Relaxed structures from a DFT study of interstitial Na at the intrinsic stacking fault on (111) in ZnSe (F-43m)

They can include metastable forms and reference structures, such as a clean host or a free molecule. Learned potentials proposed many of the starting structures, and made any amorphous part.

A guest at one site (NaSe96Zn96, charge +1), relaxed in r2SCAN:
193
Lattice="12.0207 -6.9402 0 0 13.8803 0 0 0 26.1967" pbc="T T T"
Se 6.009 -3.467 2.431
Se 10.02 -3.47 2.431
Se -0.001 0 2.435
Se 4.007 0.001 2.436
Se 8.015 0 2.435
Se 2.004 3.47 2.436
Se 6.009 3.47 2.436
Se 10.015 3.47 2.431
Se 0.002 6.938 2.431
Se 4.007 6.941 2.435
Se 8.012 6.938 2.431
Se 2.004 10.413 2.431
Zn 8.014 -4.627 3.232
Zn 2.003 -1.155 3.245
Zn 6.01 -1.155 3.245
Zn 10.019 -1.158 3.242
Zn 0.001 2.313 3.245
Zn 4.007 2.314 3.249
Zn 8.013 2.313 3.245
Zn 2.004 5.783 3.245
Zn 6.009 5.783 3.245
Zn 10.015 5.782 3.242
Zn 0 9.254 3.232
Zn 4.007 9.256 3.242
Se 8.013 -4.627 5.687
Se 2.003 -1.156 5.704
Se 6.01 -1.156 5.704
Se 10.021 -1.159 5.7
Se 0 2.312 5.704
Se 4.006 2.313 5.709
Se 8.012 2.312 5.704
Se 2.004 5.783 5.704
Se 6.008 5.783 5.704
Se 10.012 5.781 5.7
Se -0.001 9.253 5.687
Se 4.006 9.258 5.7
Zn 4.006 -2.311 6.512
Zn 8.016 -2.318 6.497
Zn 2.003 1.156 6.513
Zn 6.01 1.156 6.513
Zn 10.021 1.156 6.497
Zn 0.002 4.625 6.512
Zn 4.006 4.627 6.513
Zn 8.011 4.625 6.512
Zn 12.018 4.623 6.497
Zn 2.001 8.101 6.497
Zn 6.012 8.101 6.497
Zn 10.012 8.096 6.497
Se 4.006 -2.309 8.978
Se 8.017 -2.326 8.957
Se 2 1.155 8.982
Se 6.011 1.155 8.982
Se 10.028 1.157 8.957
Se 0.003 4.623 8.978
Se 4.006 4.628 8.982
Se 8.008 4.623 8.978
Se 12.014 4.614 8.957
Se 1.995 8.106 8.957
Se 6.016 8.106 8.957
Se 10.003 8.097 8.957
Zn 8.03 -0.011 9.733
Zn 12.002 6.929 9.733
Zn 4.006 6.959 9.733
Zn 6.011 -3.466 9.782
Zn 10.019 -3.475 9.782
Zn 4.006 0 9.788
Zn 2.003 3.469 9.788
Zn 6.008 3.469 9.788
Zn 10.013 3.465 9.782
Zn 0.004 6.939 9.782
Zn 8.007 6.939 9.782
Zn 2 10.415 9.782
Se 8.113 -0.059 12.208
Se 11.918 6.881 12.208
Se 4.005 7.056 12.208
Se 10.034 -3.487 12.25
Se 6.014 -3.447 12.25
Se 4.005 0.017 12.276
Se 2.017 3.46 12.276
Se 5.993 3.46 12.276
Se 9.997 3.453 12.25
Se 0.022 6.932 12.25
Se 7.989 6.932 12.25
Se 1.997 10.433 12.25
Zn 1.828 1.055 13.015
Zn 6.183 1.055 13.015
Zn 4.005 4.827 13.015
Zn 8.034 -2.352 13.09
Zn 4.005 -2.314 13.091
Zn 10.06 1.156 13.09
Zn -0.001 4.626 13.091
Zn 8.011 4.626 13.091
Zn 11.997 4.588 13.09
Zn 1.98 8.134 13.09
Zn 6.031 8.134 13.09
Zn 9.971 8.096 13.09
Na 4.005 2.313 14.157
Se 8.017 -2.324 15.543
Se 12.009 -2.308 15.545
Se 1.954 1.128 15.549
Se 6.057 1.128 15.549
Se 10.027 1.157 15.543
Se 8.023 4.632 15.545
Se 12.015 4.616 15.543
Se 4.006 4.682 15.549
Se 1.996 8.106 15.543
Se 6.016 8.106 15.543
Se 10.005 8.097 15.543
Se 4.006 11.554 15.545
Zn 6.014 -3.468 16.384
Zn 10.016 -3.476 16.384
Zn 4.006 -0.043 16.4
Zn 8.078 -0.038 16.402
Zn 1.966 3.491 16.4
Zn 6.046 3.491 16.4
Zn 10.016 3.464 16.384
Zn 0.004 6.943 16.384
Zn 8.008 6.943 16.384
Zn 11.954 6.902 16.402
Zn 4.006 7.015 16.402
Zn 1.997 10.412 16.384
Se 6.011 -3.471 18.824
Se 10.016 -3.47 18.824
Se 4.007 0.001 18.828
Se 8.017 -0.002 18.832
Se 2.003 3.47 18.828
Se 6.01 3.47 18.828
Se 10.018 3.47 18.824
Se -0.001 6.941 18.824
Se 4.007 6.945 18.832
Se 8.014 6.941 18.824
Se 12.017 6.938 18.832
Se 2.002 10.41 18.824
Zn 8.014 -4.627 19.651
Zn 12.014 -4.626 19.651
Zn 6.013 -1.162 19.651
Zn 10.022 -1.16 19.655
Zn 4.007 2.314 19.653
Zn 8.02 2.314 19.651
Zn 2 5.789 19.651
Zn 6.014 5.789 19.651
Zn 10.012 5.781 19.655
Zn 0 9.254 19.651
Zn 4.007 9.26 19.655
Zn 2.001 12.718 19.651
Se 8.014 -4.626 22.095
Se 2.003 -1.156 22.094
Se 6.011 -1.156 22.094
Se 10.018 -1.157 22.097
Se 0.001 2.313 22.094
Se 4.007 2.314 22.094
Se 8.013 2.313 22.094
Se 2.004 5.784 22.094
Se 6.01 5.784 22.094
Se 10.016 5.783 22.097
Se 0 9.254 22.095
Se 4.007 9.255 22.097
Zn 10.017 -5.783 22.915
Zn 4.007 -2.312 22.915
Zn 8.014 -2.313 22.915
Zn 2.003 1.157 22.915
Zn 6.011 1.157 22.915
Zn 10.018 1.157 22.915
Zn 0.001 4.627 22.915
Zn 4.007 4.628 22.915
Zn 8.013 4.627 22.915
Zn 2.003 8.098 22.915
Zn 6.011 8.098 22.915
Zn 0 11.567 22.915
Se 10.018 -5.784 25.362
Se 4.007 -2.311 25.362
Se 8.014 -2.313 25.362
Se 2.004 1.157 25.363
Se 6.011 1.157 25.363
Se 10.017 1.157 25.362
Se 0.002 4.626 25.362
Se 4.007 4.627 25.363
Se 8.012 4.626 25.362
Se 2.004 8.098 25.362
Se 6.01 8.097 25.362
Se 0 11.568 25.362
Zn 6.01 -3.469 26.176
Zn 10.019 -3.47 26.176
Zn 0 0 26.179
Zn 4.007 0.001 26.179
Zn 8.014 0 26.179
Zn 2.005 3.47 26.179
Zn 6.01 3.47 26.179
Zn 10.016 3.47 26.176
Zn 0.001 6.94 26.176
Zn 4.007 6.941 26.179
Zn 8.013 6.94 26.176
Zn 2.004 10.412 26.176

A guest at one site (NaSe96Zn96, charge +1), relaxed in r2SCAN:
193
Lattice="12.0207 -6.9402 0 0 13.8803 0 0 0 26.1967" pbc="T T T"
Se 6.015 -3.473 2.437
Se 10.023 -3.473 2.433
Se 0.005 -0.002 2.433
Se 4.011 -0.002 2.433
Se 8.001 0.007 2.422
Se 2.008 3.467 2.431
Se 6.014 3.467 2.433
Se 10.022 3.467 2.437
Se 0.005 6.937 2.433
Se 4.011 6.937 2.433
Se 8.036 6.947 2.422
Se 2.008 10.387 2.422
Zn 8.017 -4.625 3.245
Zn 6.012 -1.163 3.245
Zn 10.007 -1.151 3.19
Zn 0.007 2.312 3.229
Zn 4.01 2.312 3.229
Zn 8.02 2.315 3.245
Zn 2.008 5.778 3.229
Zn 6.03 5.789 3.19
Zn 10.025 5.777 3.245
Zn 0 9.249 3.245
Zn 4.016 9.249 3.245
Zn 2.008 12.703 3.19
Se 8.034 -4.615 5.707
Se 5.994 -1.153 5.707
Se 9.911 -1.096 5.661
Se 0.004 2.31 5.707
Se 4.012 2.31 5.707
Se 8.002 2.325 5.707
Se 2.008 5.781 5.707
Se 6.126 5.845 5.661
Se 10.043 5.787 5.707
Se 0 9.229 5.707
Se 4.016 9.229 5.707
Se 2.008 12.593 5.661
Zn 7.971 -2.321 6.546
Zn 11.836 -2.207 6.454
Zn 2.008 0.935 6.454
Zn 6.023 1.149 6.546
Zn 10.002 1.197 6.547
Zn 8.066 4.619 6.547
Zn 11.998 4.585 6.547
Zn 4.201 4.733 6.454
Zn 2.008 8.104 6.546
Zn 6.035 8.137 6.547
Zn 10.014 8.089 6.546
Zn 4.039 11.525 6.547
Na 2.008 3.467 7.357
Se 10.021 -5.787 8.991
Se 8.015 -2.314 8.99
Se 12.019 -2.313 8.989
Se 2.008 1.147 8.989
Se 6.016 1.153 8.991
Se 10.018 1.155 8.99
Se 4.017 4.627 8.989
Se 8.021 4.626 8.99
Se 2.008 8.095 8.991
Se 6.018 8.095 8.99
Se 0.005 11.56 8.99
Se 4.011 11.56 8.99
Zn 6.015 -3.473 9.828
Zn 10.005 -3.481 9.826
Zn 4.027 -0.014 9.826
Zn 8.019 -0.003 9.827
Zn 6.032 3.459 9.826
Zn 10.022 3.467 9.828
Zn 8.018 6.937 9.827
Zn 12.01 6.926 9.826
Zn 0.003 6.956 9.826
Zn 4.013 6.956 9.826
Zn 2.008 10.408 9.827
Zn 2.008 3.467 10.048
Se 6.015 -3.473 12.275
Se 10.019 -3.474 12.274
Se 4.014 -0.005 12.274
Se 8.018 -0.003 12.275
Se 6.018 3.466 12.274
Se 10.022 3.467 12.275
Se 0.004 6.94 12.274
Se 4.012 6.94 12.274
Se 8.019 6.938 12.275
Se 2.008 10.406 12.275
Se 0.003 13.875 12.274
Se 2.008 3.467 12.407
Zn 8.014 -2.315 13.108
Zn 11.985 -2.293 13.14
Zn 2.008 1.107 13.14
Zn 6.017 1.153 13.112
Zn 10.018 1.156 13.108
Zn 4.052 4.647 13.14
Zn 8.023 4.625 13.108
Zn 2.008 8.096 13.112
Zn 6.019 8.097 13.108
Zn 10.02 8.093 13.112
Zn 0.004 11.559 13.108
Zn 4.012 11.559 13.108
Se 10.023 -5.786 15.56
Se 4.012 -2.318 15.557
Se 8.018 -2.316 15.557
Se 12.018 -2.312 15.579
Se 2.008 1.145 15.579
Se 6.015 1.154 15.56
Se 10.021 1.154 15.557
Se 4.019 4.628 15.579
Se 8.02 4.624 15.557
Se 2.008 8.093 15.56
Se 6.016 8.094 15.557
Se 0.005 11.563 15.557
Zn 6.015 -3.473 16.379
Zn 10.014 -3.476 16.389
Zn 4.018 -0.009 16.389
Zn 8.019 -0.004 16.38
Zn 2.008 3.467 16.383
Zn 6.023 3.465 16.389
Zn 10.022 3.467 16.379
Zn 0.003 6.945 16.389
Zn 4.014 6.945 16.389
Zn 8.018 6.937 16.38
Zn 2.008 10.408 16.38
Zn -0.001 13.871 16.389
Se 6.015 -3.473 18.827
Se 10.02 -3.474 18.834
Se 4.014 -0.005 18.834
Se 8.019 -0.004 18.828
Se 2.008 3.467 18.829
Se 6.018 3.466 18.834
Se 10.022 3.467 18.827
Se 0.004 6.939 18.834
Se 4.012 6.939 18.834
Se 8.018 6.937 18.828
Se 2.008 10.408 18.828
Se 0.003 13.875 18.834
Zn 2.008 -1.161 19.644
Zn 6.018 -1.162 19.644
Zn 10.021 -1.159 19.644
Zn 0.005 2.31 19.643
Zn 4.012 2.31 19.643
Zn 8.022 2.309 19.644
Zn 2.008 5.781 19.643
Zn 6.016 5.781 19.644
Zn 10.02 5.779 19.644
Zn 8.016 9.249 19.644
Zn 0.005 9.254 19.644
Zn 4.012 9.254 19.644
Se 2.008 -1.16 22.097
Se 6.016 -1.161 22.096
Se 10.022 -1.16 22.097
Se 0.006 2.311 22.094
Se 4.011 2.311 22.094
Se 8.02 2.31 22.096
Se 2.008 5.779 22.094
Se 6.016 5.781 22.097
Se 10.021 5.779 22.096
Se 8.017 9.25 22.096
Se 0.005 9.252 22.096
Se 4.012 9.252 22.096
Zn 10.023 -5.786 22.899
Zn 4.012 -2.316 22.906
Zn 8.019 -2.317 22.906
Zn 2.008 1.153 22.904
Zn 6.014 1.154 22.899
Zn 10.023 1.154 22.906
Zn 0.005 4.624 22.904
Zn 4.012 4.624 22.904
Zn 8.018 4.623 22.906
Zn 2.008 8.093 22.899
Zn 6.014 8.094 22.906
Zn 0.004 11.565 22.906
Se 10.026 -5.784 25.356
Se 4.012 -2.317 25.364
Se 8.018 -2.317 25.364
Se 2.008 1.153 25.362
Se 6.011 1.156 25.356
Se 10.022 1.154 25.364
Se 0.005 4.624 25.362
Se 4.012 4.624 25.362
Se 8.019 4.624 25.364
Se 2.008 8.089 25.356
Se 6.015 8.094 25.364
Se 0.004 11.564 25.364
Zn 6.015 -3.473 26.171
Zn 10.022 -3.474 26.165
Zn 0.004 -0.002 26.165
Zn 4.012 -0.002 26.165
Zn 8.013 0 26.158
Zn 2.008 3.467 26.162
Zn 6.015 3.466 26.165
Zn 10.022 3.467 26.171
Zn 0.006 6.937 26.165
Zn 4.011 6.937 26.165
Zn 8.024 6.94 26.158
Zn 2.008 10.401 26.158

A guest at one site (NaSe96Zn96, charge +1), relaxed in r2SCAN:
193
Lattice="12.0207 -6.9402 0 0 13.8803 0 0 0 26.1967" pbc="T T T"
Zn 8.022 -0.005 0
Zn 12.01 6.935 0
Zn 4.006 6.951 0
Se 6.009 -3.469 2.437
Se 10.017 -3.471 2.437
Se 4.005 0 2.442
Se 8.016 -0.002 2.445
Se 2.002 3.47 2.442
Se 6.009 3.47 2.442
Se 10.015 3.469 2.437
Se 0 6.94 2.437
Se 4.005 6.944 2.445
Se 8.011 6.94 2.437
Se 12.016 6.938 2.445
Se 2.001 10.411 2.437
Zn 8.012 -4.627 3.251
Zn 12.019 -4.627 3.254
Zn 6.01 -1.157 3.254
Zn 10.02 -1.159 3.254
Zn 4.005 2.313 3.256
Zn 8.013 2.313 3.254
Zn 12.019 2.313 3.251
Zn 2.002 5.784 3.254
Zn 6.009 5.784 3.254
Zn 10.012 5.781 3.254
Zn 4.005 9.258 3.254
Zn 2.001 12.723 3.254
Se 8.012 -4.627 5.703
Se 2.002 -1.156 5.706
Se 6.008 -1.156 5.706
Se 10.018 -1.158 5.705
Se -0.001 2.313 5.706
Se 4.005 2.313 5.709
Se 8.011 2.313 5.706
Se 12.019 2.313 5.703
Se 2.003 5.782 5.706
Se 6.008 5.782 5.706
Se 10.013 5.782 5.705
Se 4.005 9.256 5.705
Zn 4.005 -2.312 6.516
Zn 8.013 -2.313 6.51
Zn 2.002 1.156 6.517
Zn 6.009 1.156 6.517
Zn 10.016 1.156 6.51
Zn 0 4.626 6.516
Zn 4.005 4.627 6.517
Zn 8.011 4.626 6.516
Zn 12.019 4.627 6.51
Zn 2.003 8.097 6.51
Zn 6.008 8.097 6.51
Zn 10.016 8.096 6.51
Se 10.019 -5.785 8.967
Se 8.012 -2.311 8.967
Se 12.019 -2.314 8.974
Se 2.003 1.156 8.976
Se 6.009 1.156 8.976
Se 10.013 1.156 8.967
Se 4.006 4.626 8.976
Se 8.013 4.626 8.974
Se 2.004 8.094 8.967
Se 6.007 8.094 8.967
Se 0 11.569 8.967
Se 4.006 11.566 8.974
Zn 10.011 -3.472 9.774
Zn 4.006 -0.001 9.784
Zn 8.013 -0.001 9.784
Zn 12.018 0.004 9.774
Zn 2.001 3.47 9.784
Zn 6.01 3.47 9.784
Zn 10.021 3.468 9.774
Zn 4.006 6.94 9.784
Zn 8.014 6.944 9.774
Zn 12.019 6.939 9.784
Zn 1.999 10.406 9.774
Zn 6.012 10.406 9.774
Se 10.005 -3.473 12.24
Se 12.017 0.011 12.24
Se 10.029 3.467 12.24
Se 8.017 6.951 12.24
Se 1.995 10.401 12.24
Se 6.018 10.401 12.24
Se 4.006 -0.004 12.258
Se 8.014 -0.001 12.254
Se 2 3.471 12.258
Se 6.013 3.471 12.258
Se 4.006 6.941 12.254
Se 12.019 6.939 12.254
Zn 12.003 -2.304 13.015
Zn 8.03 4.636 13.015
Zn 4.006 11.547 13.015
Zn 10.019 -5.78 13.067
Zn 8.009 -2.314 13.067
Zn 1.999 1.154 13.055
Zn 6.013 1.154 13.055
Zn 10.015 1.16 13.067
Zn 4.006 4.63 13.055
Zn 2.001 8.093 13.067
Zn 6.012 8.093 13.067
Zn 0.004 11.566 13.067
Se 10.033 -5.768 15.534
Se 7.992 -2.308 15.534
Se 11.908 -2.248 15.491
Se 2.003 1.157 15.538
Se 6.011 1.157 15.538
Se 10.002 1.173 15.534
Se 4.007 4.627 15.538
Se 8.126 4.692 15.491
Se 1.997 8.075 15.534
Se 6.016 8.075 15.534
Se 4.007 11.437 15.491
Se 0.022 11.573 15.534
Zn 4.007 -0.221 16.285
Zn 1.812 3.581 16.285
Zn 6.201 3.58 16.285
Zn 9.969 -3.475 16.378
Zn 8.023 -0.005 16.374
Zn 12.001 0.044 16.378
Zn 10.065 3.466 16.378
Zn 12.012 6.935 16.374
Zn 4.007 6.951 16.374
Zn 8.034 6.984 16.378
Zn 1.976 10.371 16.378
Zn 6.038 10.371 16.378
Na 4.007 2.314 17.184
Se 10.015 -3.468 18.821
Se 4.007 -0.006 18.82
Se 8.017 -0.001 18.82
Se 12.018 0.002 18.821
Se 1.997 3.474 18.82
Se 6.016 3.474 18.82
Se 10.02 3.472 18.821
Se 4.007 6.944 18.82
Se 8.016 6.942 18.821
Se 12.018 6.939 18.82
Se 2.003 10.408 18.821
Se 6.01 10.408 18.821
Zn 8.014 -4.626 19.654
Zn 12.004 -4.637 19.651
Zn 6.028 -1.166 19.651
Zn 10.019 -1.158 19.652
Zn 8.031 2.303 19.651
Zn 2.004 5.804 19.651
Zn 6.01 5.804 19.651
Zn 10.015 5.783 19.652
Zn 0 9.254 19.654
Zn 4.007 9.257 19.652
Zn 1.986 12.715 19.651
Zn 4.007 2.314 19.873
Se 8.013 -4.626 22.097
Se 12.017 -4.625 22.094
Se 6.01 -1.159 22.094
Se 10.016 -1.156 22.095
Se 8.016 2.315 22.094
Se 2 5.785 22.094
Se 6.012 5.785 22.094
Se 10.017 5.784 22.095
Se -0.001 9.254 22.097
Se 4.006 9.254 22.095
Se 2.003 12.721 22.094
Se 4.006 2.314 22.23
Zn 8.016 -2.315 22.921
Zn 12.017 -2.311 22.923
Zn 10.02 1.155 22.921
Zn 8.016 4.629 22.923
Zn 12.017 4.625 22.921
Zn 2.002 8.101 22.921
Zn 6.01 8.101 22.921
Zn 10.013 8.096 22.921
Zn 4.006 11.564 22.923
Zn 1.962 1.133 22.953
Zn 6.051 1.133 22.953
Zn 4.006 4.675 22.953
Se 4.006 -2.314 25.366
Se 8.014 -2.313 25.366
Se 12.019 -2.313 25.366
Se 1.995 1.153 25.388
Se 6.016 1.153 25.388
Se 10.017 1.156 25.366
Se 4.006 4.635 25.388
Se 8.013 4.627 25.366
Se 12.018 4.627 25.366
Se 2.003 8.098 25.366
Se 6.009 8.098 25.366
Se 10.015 8.096 25.366
Zn 6.01 -3.469 26.185
Zn 10.016 -3.471 26.185
Zn 4.006 -0.005 26.192
Zn 1.998 3.473 26.192
Zn 6.013 3.473 26.192
Zn 10.016 3.469 26.185
Zn 0 6.941 26.185
Zn 8.011 6.941 26.185
Zn 2.001 10.411 26.185

A guest at one site (NaSe96Zn96, charge +1), relaxed in r2SCAN:
193
Lattice="12.0207 -6.9402 0 0 13.8803 0 0 0 26.1967" pbc="T T T"
Zn 12.017 -6.932 0.005
Zn 6.02 -3.47 0.009
Zn 4.011 0.008 0.005
Zn 2.003 3.487 0.009
Zn 10.007 3.47 0.009
Zn 2.003 10.411 0.005
Se 10.019 -3.464 2.445
Se 8.013 0.005 2.445
Se 6.009 3.476 2.445
Se -0.001 6.947 2.445
Se 4.007 6.947 2.445
Se 8.015 6.945 2.445
Se 6.014 -3.466 2.454
Se 0 0.006 2.451
Se 4.007 0.006 2.451
Se 2.003 3.48 2.454
Se 10.014 3.474 2.454
Se 2.003 10.416 2.451
Zn 8.018 -4.623 3.262
Zn 2.003 -1.151 3.265
Zn 6.011 -1.151 3.263
Zn 10.017 -1.151 3.259
Zn 0 2.32 3.263
Zn 4.007 2.32 3.263
Zn 8.009 2.317 3.262
Zn 2.003 5.795 3.262
Zn 6.01 5.789 3.259
Zn 10.017 5.789 3.263
Zn -0.001 9.259 3.263
Zn 4.008 9.259 3.263
Se 8.017 -4.622 5.714
Se 2.003 -1.151 5.718
Se 6.009 -1.151 5.715
Se 10.017 -1.151 5.712
Se 0.001 2.319 5.715
Se 4.006 2.319 5.715
Se 8.011 2.318 5.714
Se 2.003 5.793 5.714
Se 6.01 5.79 5.712
Se 10.018 5.789 5.715
Se 0 9.261 5.715
Se 4.007 9.261 5.715
Zn 10.019 -5.778 6.525
Zn 4.007 -2.307 6.526
Zn 8.014 -2.308 6.519
Zn 2.003 1.163 6.526
Zn 6.009 1.162 6.525
Zn 10.017 1.163 6.519
Zn 0.001 4.633 6.519
Zn 4.006 4.633 6.519
Zn 8.014 4.632 6.519
Zn 2.003 8.105 6.525
Zn 6.011 8.104 6.519
Zn 0 11.573 6.526
Se 10.017 -5.777 8.983
Se 4.006 -2.307 8.985
Se 8.011 -2.308 8.975
Se 2.003 1.162 8.985
Se 6.01 1.163 8.983
Se 10.018 1.165 8.975
Se 0.002 4.631 8.975
Se 4.005 4.631 8.975
Se 8.016 4.632 8.975
Se 2.003 8.103 8.983
Se 6.01 8.106 8.975
Se 0.001 11.573 8.985
Zn 6.011 -3.464 9.793
Zn 10.016 -3.46 9.782
Zn -0.001 0.006 9.794
Zn 4.008 0.006 9.794
Zn 8.018 0.005 9.782
Zn 12.017 0.003 9.782
Zn 2.003 3.476 9.793
Zn 6.012 3.481 9.782
Zn 10.017 3.476 9.793
Zn 4.01 6.943 9.782
Zn 8.009 6.945 9.782
Zn 2.003 10.416 9.794
Se 10.014 -3.453 12.248
Se 8.025 0.003 12.248
Se 12.012 -0.003 12.248
Se 6.014 3.487 12.248
Se 4.015 6.937 12.248
Se 8.002 6.943 12.248
Se 12.018 -6.933 12.267
Se 6.011 -3.465 12.262
Se 4.01 0.007 12.267
Se 2.003 3.477 12.262
Se 10.016 3.475 12.262
Se 2.003 10.412 12.267
Zn 10 -5.768 13.024
Zn 6.027 1.172 13.024
Zn 2.003 8.083 13.024
Zn 4.01 -2.31 13.065
Zn 8.012 -2.304 13.075
Zn 12.018 -2.311 13.075
Zn 2.003 1.167 13.065
Zn 10.021 1.162 13.075
Zn 4.009 4.629 13.075
Zn 8.016 4.636 13.075
Zn 12.017 4.63 13.065
Zn 6.006 8.102 13.075
Se 9.905 -5.713 15.499
Se 4.008 -2.308 15.547
Se 7.999 -2.292 15.542
Se 12.015 -2.329 15.542
Se 2.004 1.163 15.547
Se 6.123 1.227 15.499
Se 10.039 1.167 15.542
Se 4.013 4.611 15.542
Se 8.029 4.648 15.542
Se 2.004 7.972 15.499
Se 5.989 8.108 15.542
Se -0.001 11.572 15.547
Zn 11.829 -6.824 16.294
Zn 4.198 0.116 16.294
Zn 2.004 10.195 16.294
Zn 6.02 -3.47 16.382
Zn 9.998 -3.421 16.386
Zn 8.062 0 16.386
Zn 11.993 -0.034 16.386
Zn 2.004 3.487 16.383
Zn 6.03 3.519 16.386
Zn 10.008 3.47 16.382
Zn 4.035 6.906 16.386
Zn 7.966 6.941 16.386
Na 2.004 -1.151 17.193
Se 12.015 -6.932 18.829
Se 6.014 -3.467 18.828
Se 10.015 -3.463 18.829
Se 4.013 0.008 18.829
Se 8.016 0.006 18.829
Se 2.004 3.479 18.828
Se 6.013 3.477 18.829
Se 10.014 3.473 18.828
Se 0 6.943 18.829
Se 4.007 6.943 18.829
Se 8.011 6.947 18.829
Se 2.004 10.409 18.829
Zn 8.017 -4.623 19.66
Zn 6.027 -1.162 19.659
Zn 10.017 -1.151 19.663
Zn 0.001 2.339 19.659
Zn 4.006 2.339 19.659
Zn 8.011 2.317 19.66
Zn 12.003 2.309 19.659
Zn 2.004 5.792 19.66
Zn 6.01 5.789 19.663
Zn 10 5.778 19.659
Zn 4.025 9.249 19.659
Zn 2.004 -1.152 19.883
Se 8.014 -4.621 22.103
Se 12.018 -4.62 22.102
Se 6.013 -1.15 22.102
Se 10.017 -1.151 22.105
Se 4.009 2.321 22.102
Se 8.014 2.319 22.103
Se 2.003 5.789 22.103
Se 6.01 5.789 22.105
Se 10.015 5.79 22.102
Se 0 9.256 22.102
Se 4.007 9.256 22.102
Se 2.003 -1.151 22.24
Zn 10.015 -5.777 22.931
Zn 8.018 -2.31 22.929
Zn 6.013 1.164 22.931
Zn 10.014 1.16 22.929
Zn 0 4.636 22.929
Zn 4.007 4.636 22.929
Zn 8.01 4.63 22.929
Zn 2.004 8.099 22.931
Zn 6.014 8.1 22.929
Zn 4.048 -2.332 22.962
Zn 2.003 1.21 22.962
Zn 11.979 4.608 22.962
Se 10.017 -5.778 25.374
Se 4.014 -2.312 25.397
Se 8.015 -2.309 25.374
Se 2.003 1.171 25.397
Se 6.01 1.162 25.374
Se 10.016 1.162 25.374
Se 0 4.634 25.374
Se 4.006 4.634 25.374
Se 8.013 4.631 25.374
Se 12.013 4.628 25.397
Se 2.003 8.102 25.374
Se 6.012 8.102 25.374
Zn 10.019 -3.464 26.194
Zn 8.014 0.004 26.194
Zn 12.019 0.007 26.194
Zn 6.009 3.477 26.194
Zn 4.008 6.947 26.194
Zn 8.014 6.944 26.194
